Relaxed structures from a DFT study of the reaction P (adatom) + Si (top layer) → P (top layer) + Si (adatom) (an adatom's exchange into the top layer) on clean Si(001)-2×1, strained by +1.5% in its plane

They can include metastable forms and reference structures, such as a clean host or a free molecule. Learned potentials proposed many of the starting structures, and made any amorphous part.

A slab (H32PSi112, net moment 1 μB), relaxed in r2SCAN+rVV10 with the first 64 atoms held:
145
Lattice="15.6054 0 0 0 15.6054 0 0 0 22.5" pbc="T T F"
H 1.951 0.807 6
H 5.852 0.807 6
H 9.753 0.807 6
H 13.655 0.807 6
H 1.951 3.094 6
H 5.852 3.094 6
H 9.753 3.094 6
H 13.655 3.094 6
H 1.951 4.708 6
H 5.852 4.708 6
H 9.753 4.708 6
H 13.655 4.708 6
H 1.951 6.996 6
H 5.852 6.996 6
H 9.753 6.996 6
H 13.655 6.996 6
H 1.951 8.61 6
H 5.852 8.61 6
H 9.753 8.61 6
H 13.655 8.61 6
H 1.951 10.897 6
H 5.852 10.897 6
H 9.753 10.897 6
H 13.655 10.897 6
H 1.951 12.511 6
H 5.852 12.511 6
H 9.753 12.511 6
H 13.655 12.511 6
H 1.951 14.798 6
H 5.852 14.798 6
H 9.753 14.798 6
H 13.655 14.798 6
Si 1.951 1.951 6.955
Si 5.852 1.951 6.955
Si 9.753 1.951 6.955
Si 13.655 1.951 6.955
Si 1.951 5.852 6.955
Si 5.852 5.852 6.955
Si 9.753 5.852 6.955
Si 13.655 5.852 6.955
Si 1.951 9.753 6.955
Si 5.852 9.753 6.955
Si 9.753 9.753 6.955
Si 13.655 9.753 6.955
Si 1.951 13.655 6.955
Si 5.852 13.655 6.955
Si 9.753 13.655 6.955
Si 13.655 13.655 6.955
Si 0 1.951 8.3
Si 3.901 1.951 8.3
Si 7.803 1.951 8.3
Si 11.704 1.951 8.3
Si 0 5.852 8.3
Si 3.901 5.852 8.3
Si 7.803 5.852 8.3
Si 11.704 5.852 8.3
Si 0 9.753 8.3
Si 3.901 9.753 8.3
Si 7.803 9.753 8.3
Si 11.704 9.753 8.3
Si 0 13.655 8.3
Si 3.901 13.655 8.3
Si 7.803 13.655 8.3
Si 11.704 13.655 8.3
Si 15.552 0.003 9.637
Si 3.957 3.9 9.638
Si 3.905 7.798 9.629
Si 7.743 7.798 9.63
Si 11.738 7.797 9.622
Si 15.559 7.791 9.622
Si 3.958 11.708 9.636
Si 7.766 11.713 9.627
Si 11.754 11.707 9.636
Si 15.595 11.709 9.637
Si 7.8 3.908 9.66
Si 11.755 3.905 9.658
Si 15.569 3.911 9.664
Si 3.937 15.598 9.659
Si 7.759 15.6 9.66
Si 11.712 15.602 9.656
Si 9.743 7.783 10.841
Si 1.927 0 10.881
Si 1.975 3.901 10.884
Si 9.791 3.92 10.936
Si 1.918 7.797 10.881
Si 1.982 11.705 10.882
Si 9.755 11.735 10.853
Si 9.729 15.593 10.937
Si 13.653 7.767 11.049
Si 13.634 0.021 11.08
Si 5.875 3.887 11.082
Si 13.651 3.933 11.137
Si 5.808 7.788 11.052
Si 5.869 11.709 11.082
Si 13.683 11.714 11.067
Si 5.853 15.578 11.126
Si 9.706 9.758 12.055
Si 1.948 1.95 12.188
Si 9.749 1.956 12.233
Si 1.935 5.85 12.194
Si 9.781 5.902 12.222
Si 1.947 9.75 12.181
Si 9.744 13.616 12.241
Si 1.965 13.656 12.189
Si 5.805 9.734 12.426
Si 13.712 9.717 12.382
Si 5.853 1.943 12.498
Si 13.652 1.962 12.504
Si 5.814 5.849 12.453
Si 13.695 13.672 12.461
Si 13.599 5.904 12.565
Si 5.894 13.613 12.55
Si 11.596 9.758 13.43
Si 7.895 9.65 13.536
Si 7.892 5.961 13.625
Si 0.12 1.851 13.718
Si 7.91 1.867 13.744
Si 3.78 2.046 13.713
Si 11.59 2.09 13.748
Si 3.771 5.744 13.715
Si 0.104 5.966 13.73
Si 0.115 9.641 13.702
Si 3.775 9.847 13.706
Si 3.793 13.538 13.728
Si 11.64 13.674 13.691
Si 0.134 13.766 13.713
Si 7.989 13.596 13.828
Si 11.5 5.971 13.868
Si 0.99 3.909 14.442
Si 2.9 7.798 14.438
Si 0.987 11.699 14.425
Si 2.909 15.595 14.443
Si 10.697 0.059 14.49
Si 8.76 3.943 14.475
Si 11.081 11.622 14.682
Si 10.614 8.099 14.839
P 8.316 7.839 14.87
Si 8.614 11.454 14.864
Si 0.68 0.003 15.138
Si 3.22 3.895 15.128
Si 10.976 3.98 15.073
Si 0.674 7.81 15.142
Si 3.212 11.689 15.13
Si 8.484 15.575 15.094
Si 10.142 10.282 16.346
